Computed properties of SrHSeBr (P63mc)

This crystal was built from BaHSI (P63mc; itself a constructed crystal) by replacing S by Se, then replacing I by Br, then replacing Ba by Sr.

How was it computed?
VASP relaxed the cell in r2SCAN, with PBE PAW potentials (H, Se, Br, Sr_sv), a 520 eV cutoff, Gaussian smearing of 0.02 eV. A copy was also relaxed with the hybrid r2SCANh (VASP) and PBEsol (GPAW).

Computing times, on virtual CPUs of a shared Intel Xeon server
Method | k-points | One run
r2SCAN (VASP) | 5×5×3 | not given
r2SCAN (GPAW) | 5×5×3 | 2.4 min on 2 CPUs
PBEsol (GPAW) | 5×5×3 | 80 s on 2 CPUs
revTPSS (VASP) | 5×5×3 | not given
r2SCANh (VASP) | 3×3×2 | not given
One run is the wall time to compute the 8-atom cell from scratch, at fixed geometry with those k-points, plus any analysis of its bands, orbitals and charges, which differs between methods. Semilocal runs correct the energies, forces and stresses of r2SCANh (VASP) for a coarse k-mesh, and a single run's time leaves them out.

A machine-learned potential finds that this structure, once disturbed, distorts and gains at least 21 meV per atom. The formation energy's elemental references include the Br2 molecule. r2SCANh is a global hybrid on r2SCAN.

What does the calculation predict?
Method | Band gap (eV) | Formation energy (eV/atom) | Volume per atom (Å³) | Bulk modulus (GPa)
r2SCAN | 3.64 | −1.484 | 28.11 | 20
r2SCANh | 4.26 | n/a | 28.04 | n/a
PBEsol | 2.90 | −1.308 | 26.82 | 20

In r2SCAN the gap is indirect; the valence edge is mainly Se p and Br p. LDA in the program VASP has no result, as its relaxation didn't settle in 14 steps. LDA in the program Quantum ESPRESSO has no result, as its relaxation didn't settle in 14 steps.

What is known of its stability?
At 0 K, PBEsol finds no imaginary vibration at the zone centre.

Where are the atoms?
The crystal is hexagonal (P63mc). Its primitive cell in extended XYZ format, in Å:
8
Lattice="2.5571 4.429 0 2.5571 -4.429 0 0 0 -9.9285" pbc="T T T"
H 0 0 -7.863
H 0 0 -2.899
Se 0 0 -9.322
Se 0 0 -4.358
Br 2.557 -1.476 -6.828
Br 2.557 1.476 -1.864
Sr 2.557 -1.476 -0.238
Sr 2.557 1.476 -5.202